Relaxed structures: P6/mmm SrAg5(0001) on P63/mmc Ru(0001)

3 cells of SrAg5(0001) on 13 of Ru(0001), with [01-10] along [7-5-20]; the film is strained by −1.4% and −1.4% in the plane and +1.3% along its normal. The learned potential PET-MAD placed the film on the substrate, for up to three pairs of terminations. DFT then relaxed up to 6 Å on each side of the interface, with the rest of the substrate held and the rest of the film rigid, and the same atoms of each slab alone.

The interface (45 Ag, 78 Ru and 9 Sr atoms), relaxed in r2SCAN+rVV10:
132
Lattice="-2.6992 9.3502 0 -6.7479 -7.0126 0 0 0 38.4" pbc="T T F"
Ru -6.747 -5.455 6.954
Ru -5.397 -3.118 6.954
Ru -6.747 -0.78 6.954
Ru -4.048 -0.78 6.954
Ru -1.349 -0.78 6.954
Ru -8.097 1.557 6.954
Ru -5.397 1.557 6.954
Ru -2.698 1.557 6.954
Ru -6.747 3.895 6.954
Ru -4.048 3.895 6.954
Ru -1.349 3.895 6.954
Ru -5.397 6.232 6.954
Ru -2.698 6.232 6.954
Ru -6.748 -3.896 9.006
Ru -4.049 -3.896 9.006
Ru -8.097 -1.558 9.006
Ru -5.398 -1.558 9.006
Ru -2.699 -1.558 9.006
Ru -6.748 0.78 9.006
Ru -4.049 0.78 9.006
Ru -1.349 0.78 9.006
Ru -8.097 3.117 9.006
Ru -5.398 3.117 9.006
Ru -2.699 3.117 9.006
Ru -4.049 5.455 9.006
Ru -2.699 7.792 9.006
Ru -6.749 -5.455 11.157
Ru -5.399 -3.118 11.157
Ru -6.749 -0.78 11.157
Ru -4.049 -0.78 11.157
Ru -1.35 -0.78 11.157
Ru -8.098 1.557 11.157
Ru -5.399 1.557 11.157
Ru -2.7 1.557 11.157
Ru -6.749 3.895 11.157
Ru -4.049 3.895 11.157
Ru -1.35 3.895 11.157
Ru -5.399 6.232 11.157
Ru -2.7 6.232 11.157
Ru -6.747 -3.885 13.314
Ru -4.048 -3.88 13.315
Ru -8.098 -1.552 13.301
Ru -5.389 -1.551 13.309
Ru -2.698 -1.55 13.315
Ru -6.743 0.79 13.296
Ru -4.043 0.787 13.31
Ru -1.353 0.792 13.313
Ru -8.101 3.135 13.301
Ru -5.401 3.136 13.31
Ru -2.7 3.127 13.317
Ru -4.058 5.462 13.315
Ru -2.706 7.799 13.305
Ru -6.758 -5.453 15.433
Ru -5.396 -3.112 15.441
Ru -6.731 -0.782 15.4
Ru -4.036 -0.772 15.444
Ru -1.348 -0.784 15.431
Ru -8.099 1.553 15.39
Ru -5.393 1.572 15.405
Ru -2.694 1.564 15.447
Ru -6.758 3.905 15.436
Ru -4.051 3.889 15.441
Ru -1.348 3.888 15.438
Ru -2.697 6.219 15.414
Ru -5.402 6.229 15.461
Ru -6.745 0.792 17.402
Ru -6.739 -3.887 17.502
Ru -4.08 -3.905 17.525
Ru -8.062 -1.545 17.459
Ru -5.374 -1.513 17.493
Ru -2.673 -1.536 17.51
Ru -4.068 0.827 17.501
Ru -1.346 0.753 17.501
Ru -8.124 3.082 17.461
Ru -5.435 3.129 17.49
Ru -2.695 3.134 17.529
Ru -4.003 5.441 17.495
Ru -2.659 7.758 17.453
Ag -5.726 -2.701 19.898
Ag -3.495 -0.276 19.914
Ag -4.313 2.798 19.924
Ag -7.409 3.782 19.921
Ag -2.337 5.087 19.898
Ag -3.24 8.48 19.919
Sr -6.73 0.492 20.293
Sr -1.235 2.115 20.38
Sr -5.292 6.022 20.366
Ag -7.354 -2.189 22.237
Ag -8.68 2.485 22.245
Ag -2.626 6.777 22.24
Ag -5.306 -4.143 22.322
Ag -4.662 -1.416 22.266
Ag -1.955 -0.626 22.329
Ag -3.982 1.294 22.294
Ag -5.981 3.242 22.277
Ag -3.3 4.029 22.326
Ag -5.796 -2.57 24.586
Ag -3.533 -0.262 24.6
Ag -4.432 2.871 24.601
Ag -7.572 3.635 24.59
Ag -2.158 5.225 24.581
Ag -3.055 8.325 24.583
Sr -6.665 0.538 24.651
Sr -1.28 2.09 24.676
Sr -5.326 5.987 24.672
Ag -5.324 -4.142 26.91
Ag -7.348 -2.192 26.91
Ag -4.652 -1.414 26.911
Ag -1.95 -0.633 26.91
Ag -3.974 1.312 26.91
Ag -8.7 2.482 26.911
Ag -5.999 3.263 26.91
Ag -3.302 4.04 26.911
Ag -2.625 6.766 26.91
Ag -5.774 -2.579 29.192
Ag -3.52 -0.241 29.192
Ag -4.425 2.875 29.192
Ag -7.569 3.655 29.192
Ag -2.171 5.213 29.192
Ag -3.075 8.329 29.192
Sr -6.671 0.537 29.309
Sr -1.273 2.095 29.309
Sr -5.321 5.991 29.309
Ag -5.331 -4.138 31.475
Ag -7.355 -2.19 31.476
Ag -4.658 -1.41 31.474
Ag -1.957 -0.631 31.476
Ag -3.981 1.316 31.475
Ag -8.707 2.485 31.474
Ag -6.006 3.265 31.476
Ag -3.308 4.044 31.474
Ag -2.631 6.771 31.475

The strained slab of P6/mmm SrAg5(0001) alone (45 Ag and 9 Sr atoms), relaxed in r2SCAN+rVV10:
54
Lattice="-2.6992 9.3502 0 -6.7479 -7.0126 0 0 0 25.6" pbc="T T F"
Ag -5.745 -2.575 7.037
Ag -3.554 -0.221 7.037
Ag -4.396 2.881 7.037
Ag -7.603 3.676 7.037
Ag -2.206 5.233 7.037
Ag -3.047 8.335 7.037
Sr -6.675 0.55 7.234
Sr -1.276 2.11 7.235
Sr -5.325 6.005 7.237
Ag -5.325 -4.125 9.364
Ag -7.349 -2.177 9.361
Ag -4.65 -1.397 9.363
Ag -1.951 -0.618 9.362
Ag -3.975 1.33 9.363
Ag -8.698 2.498 9.363
Ag -6 3.277 9.362
Ag -3.3 4.057 9.363
Ag -2.626 6.784 9.363
Ag -5.754 -2.572 11.675
Ag -3.544 -0.226 11.675
Sr -6.674 0.549 11.7
Sr -1.275 2.108 11.7
Ag -4.405 2.882 11.675
Ag -7.593 3.67 11.675
Ag -2.195 5.229 11.675
Sr -5.324 6.004 11.701
Ag -3.055 8.336 11.675
Ag -5.323 -4.128 13.988
Ag -7.347 -2.177 13.988
Ag -4.65 -1.4 13.989
Ag -1.949 -0.619 13.988
Ag -3.973 1.326 13.988
Ag -8.699 2.496 13.989
Ag -5.997 3.277 13.988
Ag -3.301 4.055 13.989
Ag -2.624 6.781 13.988
Ag -5.773 -2.565 16.27
Ag -3.519 -0.227 16.27
Ag -4.423 2.89 16.27
Ag -7.568 3.669 16.27
Ag -2.17 5.227 16.27
Ag -3.074 8.344 16.27
Sr -6.67 0.551 16.387
Sr -1.272 2.11 16.387
Sr -5.32 6.006 16.387
Ag -5.33 -4.124 18.553
Ag -7.354 -2.175 18.554
Ag -4.657 -1.396 18.552
Ag -1.956 -0.617 18.554
Ag -3.98 1.331 18.553
Ag -8.705 2.5 18.552
Ag -6.005 3.279 18.554
Ag -3.307 4.058 18.552
Ag -2.63 6.785 18.553

The interface (45 Ag, 78 Ru and 9 Sr atoms), relaxed in r2SCAN+rVV10:
132
Lattice="-2.6992 9.3502 0 -6.7479 -7.0126 0 0 0 38.4" pbc="T T F"
Ru -6.747 -5.455 6.962
Ru -5.397 -3.118 6.962
Ru -6.747 -0.78 6.962
Ru -4.048 -0.78 6.962
Ru -1.349 -0.78 6.962
Ru -8.097 1.557 6.962
Ru -5.397 1.557 6.962
Ru -2.698 1.557 6.962
Ru -6.747 3.895 6.962
Ru -4.048 3.895 6.962
Ru -1.349 3.895 6.962
Ru -5.397 6.232 6.962
Ru -2.698 6.232 6.962
Ru -6.748 -3.896 9.014
Ru -4.049 -3.896 9.014
Ru -8.097 -1.558 9.014
Ru -5.398 -1.558 9.014
Ru -2.699 -1.558 9.014
Ru -6.748 0.78 9.014
Ru -4.049 0.78 9.014
Ru -1.349 0.78 9.014
Ru -8.097 3.117 9.014
Ru -5.398 3.117 9.014
Ru -2.699 3.117 9.014
Ru -4.049 5.455 9.014
Ru -2.699 7.792 9.014
Ru -6.749 -5.455 11.165
Ru -5.399 -3.118 11.165
Ru -6.749 -0.78 11.165
Ru -4.049 -0.78 11.165
Ru -1.35 -0.78 11.165
Ru -8.098 1.557 11.165
Ru -5.399 1.557 11.165
Ru -2.7 1.557 11.165
Ru -6.749 3.895 11.165
Ru -4.049 3.895 11.165
Ru -1.35 3.895 11.165
Ru -5.399 6.232 11.165
Ru -2.7 6.232 11.165
Ru -6.75 -3.889 13.311
Ru -4.045 -3.891 13.322
Ru -8.094 -1.545 13.313
Ru -5.406 -1.546 13.319
Ru -2.706 -1.55 13.32
Ru -6.748 0.788 13.327
Ru -4.057 0.793 13.314
Ru -1.353 0.791 13.308
Ru -8.097 3.124 13.315
Ru -5.401 3.124 13.325
Ru -2.697 3.128 13.314
Ru -4.047 5.468 13.319
Ru -2.7 7.802 13.32
Ru -6.739 -5.469 15.429
Ru -5.388 -3.126 15.429
Ru -6.759 -0.78 15.449
Ru -4.06 -0.771 15.446
Ru -1.362 -0.785 15.428
Ru -8.098 1.561 15.45
Ru -2.717 1.555 15.432
Ru -6.752 3.88 15.45
Ru -4.042 3.901 15.434
Ru -1.34 3.907 15.427
Ru -5.395 6.227 15.439
Ru -2.69 6.227 15.447
Ru -5.398 1.546 15.455
Ru -6.717 -3.923 17.442
Ru -1.374 0.775 17.436
Ru -2.67 3.142 17.449
Ru -4.028 -3.917 17.49
Ru -8.101 -1.569 17.526
Ru -5.377 -1.579 17.485
Ru -2.73 -1.558 17.48
Ru -6.756 0.781 17.521
Ru -4.04 0.788 17.537
Ru -8.105 3.118 17.535
Ru -5.381 3.139 17.491
Ru -4.034 5.478 17.498
Ru -2.742 7.784 17.48
Ag -4.389 -2.629 19.897
Ag -6.478 -0.773 19.892
Ag -8.389 1.228 19.912
Ag -5.745 1.887 19.91
Ag -5.168 4.62 19.894
Ag -4.261 7.31 19.902
Ag -7.266 -3.402 19.974
Ag -0.929 0.803 20.024
Ag -3.117 2.574 19.989
Sr -3.706 -0.035 21.877
Sr -7.786 3.928 21.858
Sr -2.412 5.438 21.908
Ag -5.987 -2.315 22.227
Ag -6.875 0.771 22.245
Ag -4.672 3.095 22.247
Ag -5.532 6.223 22.208
Ag -1.495 2.34 22.282
Ag -3.249 8.539 22.252
Ag -7.111 -3.502 24.53
Ag -4.408 -2.73 24.512
Ag -6.423 -0.783 24.531
Ag -1.035 0.767 24.531
Ag -8.456 1.154 24.539
Ag -5.765 1.941 24.539
Ag -3.071 2.721 24.538
Ag -5.101 4.667 24.519
Ag -4.407 7.384 24.519
Ag -5.986 -2.345 26.834
Sr -3.737 -0.007 26.834
Ag -6.886 0.772 26.834
Ag -1.488 2.33 26.834
Ag -4.637 3.109 26.834
Sr -7.786 3.889 26.834
Sr -2.387 5.447 26.834
Ag -5.536 6.226 26.834
Ag -3.287 8.563 26.834
Ag -7.113 -3.515 29.142
Ag -4.412 -2.734 29.141
Ag -6.439 -0.789 29.143
Ag -1.04 0.769 29.143
Ag -8.46 1.162 29.141
Ag -5.763 1.939 29.142
Ag -3.062 2.72 29.141
Ag -5.089 4.665 29.143
Ag -4.414 7.394 29.142
Sr -3.74 -0.003 31.234
Sr -7.788 3.893 31.234
Sr -2.39 5.452 31.234
Ag -5.991 -2.34 31.48
Ag -6.89 0.776 31.481
Ag -1.492 2.335 31.481
Ag -4.642 3.115 31.48
Ag -5.541 6.231 31.481
Ag -3.292 8.569 31.48

The strained slab of P6/mmm SrAg5(0001) alone (45 Ag and 9 Sr atoms), relaxed in r2SCAN+rVV10:
54
Lattice="-2.6992 9.3502 0 -6.7479 -7.0126 0 0 0 25.6" pbc="T T F"
Ag -7.122 -3.513 7.032
Ag -4.422 -2.733 7.043
Ag -6.447 -0.786 7.031
Ag -1.049 0.773 7.031
Ag -8.471 1.162 7.043
Ag -5.772 1.942 7.032
Ag -3.073 2.721 7.043
Ag -5.098 4.669 7.031
Ag -4.423 7.396 7.032
Sr -3.748 -0.006 9.109
Sr -7.796 3.89 9.109
Sr -2.398 5.448 9.109
Ag -6.017 -2.339 9.307
Ag -6.876 0.767 9.307
Ag -1.477 2.326 9.307
Ag -4.668 3.115 9.307
Ag -5.526 6.222 9.307
Ag -3.318 8.569 9.307
Ag -7.119 -3.514 11.599
Ag -4.42 -2.734 11.59
Ag -6.445 -0.786 11.599
Ag -1.046 0.772 11.599
Ag -8.469 1.162 11.59
Ag -5.77 1.941 11.599
Ag -3.071 2.72 11.59
Ag -5.095 4.668 11.599
Ag -4.42 7.395 11.599
Ag -5.993 -2.346 13.905
Sr -3.744 -0.008 13.905
Ag -6.893 0.771 13.905
Ag -1.495 2.329 13.905
Ag -4.644 3.109 13.905
Sr -7.793 3.888 13.905
Sr -2.394 5.447 13.905
Ag -5.543 6.225 13.905
Ag -3.294 8.563 13.905
Ag -7.12 -3.515 16.213
Ag -4.419 -2.735 16.212
Ag -6.446 -0.79 16.214
Ag -1.047 0.769 16.214
Ag -8.467 1.161 16.212
Ag -5.77 1.939 16.213
Ag -3.069 2.72 16.212
Ag -5.096 4.665 16.214
Ag -4.421 7.393 16.213
Sr -3.746 -0.003 18.305
Sr -7.795 3.893 18.305
Sr -2.397 5.451 18.305
Ag -5.998 -2.34 18.551
Ag -6.897 0.776 18.552
Ag -1.499 2.334 18.552
Ag -4.649 3.114 18.551
Ag -5.548 6.23 18.552
Ag -3.299 8.569 18.551
